Relaxed point defects in Cu2Zn2Ge3I12 (P-1)

Each is one defect in a periodic cell, named by the atoms that it adds and removes. Nearby atoms may have rearranged, and its site needn't be the most stable one. Unless it was free, the lattice is the bulk crystal's, which may come from another functional.

Ga in place of one Ge atom (Cu6GaGe8I36Zn6, charge -1), relaxed in r2SCAN+rVV10:
57
Lattice="-10.9611 -6.3349 0.0928 -10.9642 6.3402 0.1037 -1.0954 6.3262 -13.9098" pbc="T T T"
Cu -7.41 6.46 -13.076
Cu -14.721 6.448 -13.037
Cu -22.03 6.464 -12.93
Zn -14.773 2.055 -12.78
Zn -18.43 8.393 -12.751
Zn -11.125 8.393 -12.807
I -6.072 4.25 -12.213
I -9.729 10.591 -12.168
I -13.381 4.256 -12.145
I -6.211 8.498 -12.057
I -9.853 2.149 -12.007
I -9.773 6.3 -11.998
I -2.466 6.303 -12.038
I -13.526 8.469 -11.99
I -17.082 6.298 -11.944
I -1.099 4.106 -8.78
I -8.503 -0.035 -8.66
I -4.852 2.114 -8.688
I -12.099 2.212 -8.658
I -4.957 6.296 -8.735
I -15.756 4.207 -8.591
I -8.485 4.233 -8.65
I -12.126 6.308 -8.605
I -8.498 8.432 -8.63
Ge -9.724 -2.098 -6.903
Ge -6.025 -0.007 -6.872
Ge -9.726 2.076 -6.85
Ge -2.377 2.151 -6.928
Ge -13.334 4.168 -6.861
Ge -5.987 4.243 -6.935
Ge -9.684 6.328 -6.913
Ga -13.338 -0.013 -6.847
Ge -16.949 2.081 -6.793
I -7.233 2.09 -5.14
I -3.611 4.101 -5.127
I -18.166 4.218 -5.053
I -10.855 4.205 -5.102
I -14.547 6.364 -5.072
I -18.172 0.026 -5.036
I -10.757 0.026 -5.042
I -21.88 2.113 -4.995
I -14.617 2.213 -5.01
I -5.931 0.031 -1.786
I -16.827 -2.154 -1.679
I -9.501 -2.16 -1.723
I -13.25 0.028 -1.746
I -13.15 4.201 -1.697
I -20.557 0.043 -1.64
I -9.638 2.08 -1.57
I -13.295 -4.258 -1.542
I -16.949 2.082 -1.511
Zn -4.584 -2.064 -0.974
Zn -11.902 -2.057 -0.908
Zn -8.252 4.28 -0.925
Cu -15.611 -0.13 -0.656
Cu -8.295 -0.125 -0.706
Cu -0.996 -0.115 -0.746

Ga in place of one Ge atom (Cu14GaGe20I84Zn14, charge +1), relaxed in r2SCAN+rVV10:
133
Lattice="-9.8688 0.0141 14.0134 -8.4008 -6.3472 -13.8552 14.62 -12.6787 -0.1418" pbc="T T T"
Zn 3.493 -16.961 -12.966
I -6.076 -8.412 -12.218
I -2.544 -10.522 -12.076
I 2.496 -14.768 -8.753
I 6.042 -17.035 -8.715
I -1.176 -12.694 -8.712
I -4.879 -10.519 -8.688
I -1.144 -8.435 -8.709
I -4.806 -6.36 -8.675
I -8.532 -8.306 -8.579
I -11.963 -6.365 -8.542
Ge 1.233 -16.883 -6.971
Ge -2.382 -14.788 -6.965
Ge 4.938 -14.739 -7.036
Ge 1.28 -12.682 -7
Ge 1.283 -8.459 -6.989
Ge -2.365 -6.344 -6.957
Ge -6.02 -12.684 -6.902
Ge -2.359 -10.574 -6.933
Ge -5.972 -8.478 -6.93
Ga -9.679 -6.34 -6.882
Ge -5.983 -4.199 -6.901
I 3.798 -17.051 -5.327
I 7.419 -14.795 -5.296
I 3.746 -12.697 -5.256
I 0.066 -19 -5.227
I 0.139 -14.842 -5.212
I -3.567 -12.666 -5.184
I -7.235 -10.597 -5.151
I 0.04 -10.588 -5.211
I -3.576 -8.464 -5.182
I 3.773 -8.49 -5.245
I -10.776 -8.329 -5.193
I -7.393 -6.318 -5.221
I 0.093 -6.307 -5.204
I -3.639 -4.255 -5.169
I 5.107 -14.841 -1.903
I 1.389 -12.634 -1.852
I 8.686 -12.638 -1.911
I 1.455 -8.492 -1.856
I 5.041 -6.3 -1.885
I -2.26 -18.976 -1.826
I -2.197 -14.833 -1.826
I -5.923 -12.642 -1.782
I -5.87 -8.476 -1.823
I -2.267 -6.301 -1.81
I -2.216 -2.156 -1.827
I 1.339 -16.942 -1.69
I 4.986 -10.609 -1.717
I -13.151 -8.488 -1.737
I -9.57 -6.292 -1.738
I 1.335 -4.258 -1.674
I -9.628 -10.607 -1.579
I -2.315 -10.602 -1.65
I -5.981 -4.267 -1.606
Zn 6.369 -8.41 -1.084
Zn -4.588 -14.748 -0.982
Zn 2.72 -14.739 -1.049
Zn -0.928 -8.404 -0.995
Zn -4.601 -2.065 -0.964
Cu 13.635 -12.826 -0.927
Zn -8.25 -8.409 -0.937
Cu -0.978 -12.816 -0.786
Cu 6.312 -12.823 -0.849
Cu -4.643 -6.483 -0.75
Cu 2.671 -6.472 -0.819
Cu -8.294 -12.824 -0.718
Cu -11.941 -6.471 -0.687
Cu 8.289 -12.544 0.706
Cu 4.646 -6.19 0.735
Cu -6.32 -12.542 0.837
Cu 0.995 -12.525 0.768
Cu -2.67 -6.189 0.808
Cu -17.283 -6.189 0.933
Cu -9.97 -6.196 0.875
Zn 0.947 -16.943 0.984
Zn -2.721 -10.606 1.014
Zn 4.601 -10.602 0.954
Zn 0.941 -4.264 1
Zn -10.02 -10.605 1.101
Zn -6.374 -4.275 1.068
I 2.328 -14.743 1.623
I 5.981 -8.405 1.593
I -4.983 -14.756 1.695
I -8.634 -8.407 1.732
I -1.336 -8.406 1.67
I -4.988 -2.076 1.709
I -1.442 -16.86 1.844
I -1.378 -12.705 1.832
I 5.92 -12.717 1.769
I 2.214 -10.514 1.815
I 9.515 -10.544 1.77
I 2.276 -6.37 1.802
I -1.388 -0.044 1.827
I -8.691 -12.714 1.901
I -5.107 -10.518 1.87
I -12.343 -6.372 1.933
I -5.04 -6.38 1.867
I -8.761 -4.178 1.918
I -1.447 -4.174 1.854
I 7.236 -10.549 5.136
I -0.074 -14.796 5.191
I -3.744 -12.73 5.221
I 3.568 -12.713 5.166
I -0.112 -10.525 5.196
I -3.717 -8.434 5.236
I 3.621 -8.432 5.162
I -0.09 -6.319 5.206
I -3.761 -4.217 5.244
I -7.415 -10.541 5.274
I -7.383 -6.356 5.279
I -11.049 -4.208 5.312
I -7.32 -2.083 5.263
Ge 2.39 -14.774 6.916
Ge 6.024 -12.672 6.914
Ge 2.371 -10.557 6.942
Ge -1.272 -12.664 6.974
Ge -4.936 -10.543 7.009
Ge -1.274 -8.456 6.954
Ge -4.937 -6.335 6.989
Ge -1.276 -4.275 6.984
Ge -8.602 -4.231 7.05
Ge -4.976 -2.139 6.997
I 1.173 -12.646 8.689
I -2.493 -10.57 8.727
I 4.799 -10.578 8.664
I 1.205 -8.457 8.695
I -2.466 -6.272 8.743
I -6.134 -4.207 8.773
I -9.775 -2.117 8.798
I -1.105 -8.491 12.095
I 2.425 -10.597 12.234
Zn -7.137 -2.053 12.98

Ga in place of one Ge atom (Cu14GaGe20I84Zn14, atomic moments summing to 0.7 μB), relaxed in r2SCAN+rVV10:
133
Lattice="-9.8688 0.0141 14.0134 -8.4008 -6.3472 -13.8552 14.62 -12.6787 -0.1418" pbc="T T T"
Zn 3.491 -16.962 -12.964
I -6.073 -8.415 -12.216
I -2.547 -10.523 -12.077
I 6.101 -16.917 -8.768
I 2.502 -14.788 -8.748
I -1.177 -12.722 -8.711
I -4.858 -10.558 -8.675
I -1.151 -8.442 -8.706
I -4.829 -6.365 -8.674
I -8.463 -8.42 -8.638
Ge 1.29 -16.916 -6.973
Ge -2.363 -14.798 -6.967
Ge 4.937 -14.806 -7.032
Ge 1.283 -12.691 -6.984
Ge 1.283 -8.458 -6.993
Ge -2.376 -10.57 -6.933
Ge -6.031 -8.447 -6.931
Ga -9.678 -6.339 -6.886
Ge -2.373 -6.341 -6.941
Ge -6.038 -4.229 -6.898
I 3.726 -16.941 -5.266
I 7.41 -14.803 -5.297
I 3.74 -12.662 -5.264
I 3.769 -8.468 -5.264
I 0.087 -18.993 -5.223
I 0.114 -14.807 -5.223
I -3.566 -12.654 -5.193
I -7.252 -10.577 -5.159
I 0.061 -10.583 -5.228
I -3.555 -8.453 -5.191
I -7.253 -6.303 -5.168
I 0.089 -6.307 -5.223
I -3.608 -4.241 -5.186
I -10.842 -8.443 -5.138
I 5.116 -14.835 -1.897
I 1.387 -12.637 -1.857
I 8.68 -12.641 -1.913
I 1.461 -8.498 -1.853
I 5.039 -6.3 -1.887
I -2.266 -18.975 -1.824
I -2.192 -14.835 -1.825
I -5.93 -12.644 -1.785
I -5.866 -8.49 -1.802
I -9.576 -6.294 -1.758
I -2.274 -6.305 -1.814
I -2.21 -2.156 -1.823
I 1.34 -16.935 -1.692
I -2.315 -10.6 -1.653
I 4.983 -10.605 -1.718
I -13.151 -8.487 -1.731
I 1.334 -4.257 -1.674
I -9.636 -10.602 -1.579
I -5.98 -4.266 -1.606
Zn 6.367 -8.407 -1.082
Zn -4.585 -14.745 -0.98
Zn 2.725 -14.735 -1.049
Zn -0.927 -8.401 -0.994
Zn -4.6 -2.064 -0.961
Cu 13.632 -12.825 -0.916
Zn -8.254 -8.403 -0.937
Cu -0.978 -12.815 -0.785
Cu 6.311 -12.816 -0.841
Cu 2.67 -6.473 -0.817
Cu -8.298 -12.82 -0.715
Cu -11.94 -6.468 -0.691
Cu -4.646 -6.484 -0.748
Cu 8.29 -12.543 0.707
Cu 4.648 -6.192 0.733
Cu -6.319 -12.541 0.836
Cu 0.998 -12.528 0.765
Cu -2.671 -6.194 0.803
Cu -17.281 -6.188 0.934
Cu -9.962 -6.194 0.859
Zn 0.949 -16.946 0.977
Zn -2.722 -10.611 1.012
Zn 4.604 -10.607 0.954
Zn 0.936 -4.265 1.001
Zn -10.018 -10.605 1.1
Zn -6.374 -4.275 1.067
I 2.33 -14.746 1.623
I 5.987 -8.409 1.596
I -4.981 -14.756 1.695
I -8.634 -8.406 1.735
I -1.336 -8.411 1.671
I -4.988 -2.073 1.711
I -1.439 -16.857 1.839
I -1.373 -12.706 1.832
I 5.925 -12.716 1.776
I 2.214 -10.517 1.813
I 9.505 -10.529 1.752
I 2.28 -6.367 1.802
I -1.456 -4.175 1.847
I -1.381 -0.036 1.843
I -8.688 -12.712 1.904
I -5.11 -10.516 1.871
I -12.331 -6.369 1.93
I -5.036 -6.376 1.872
I -8.767 -4.175 1.913
I 7.211 -10.553 5.141
I -0.052 -14.779 5.201
I -3.731 -12.703 5.232
I 3.575 -12.708 5.176
I -0.106 -10.549 5.212
I -3.712 -8.434 5.245
I 3.605 -8.438 5.179
I -0.082 -6.357 5.213
I -3.757 -4.205 5.245
I -7.415 -10.549 5.278
I -7.386 -6.359 5.282
I -11.059 -4.212 5.318
I -7.357 -2.094 5.275
I -3.705 -0.023 5.254
Ge 2.378 -14.787 6.917
Ge 6.032 -12.67 6.899
Ge 2.372 -10.557 6.946
Ge 2.376 -6.331 6.936
Ge -1.28 -12.674 6.959
Ge -4.932 -10.563 7.01
Ge -1.276 -8.437 6.953
Ge -4.931 -6.323 6.999
Ge -8.583 -4.211 7.047
Ge -1.282 -4.208 6.982
Ge -4.923 -2.1 6.992
I 1.177 -12.642 8.687
I -2.5 -10.57 8.72
I 4.809 -10.568 8.663
I 1.203 -8.446 8.692
I -2.475 -6.295 8.727
I -6.15 -4.222 8.764
I -9.76 -2.108 8.796
I -1.104 -8.49 12.095
I 2.425 -10.597 12.236
Zn -7.137 -2.05 12.984
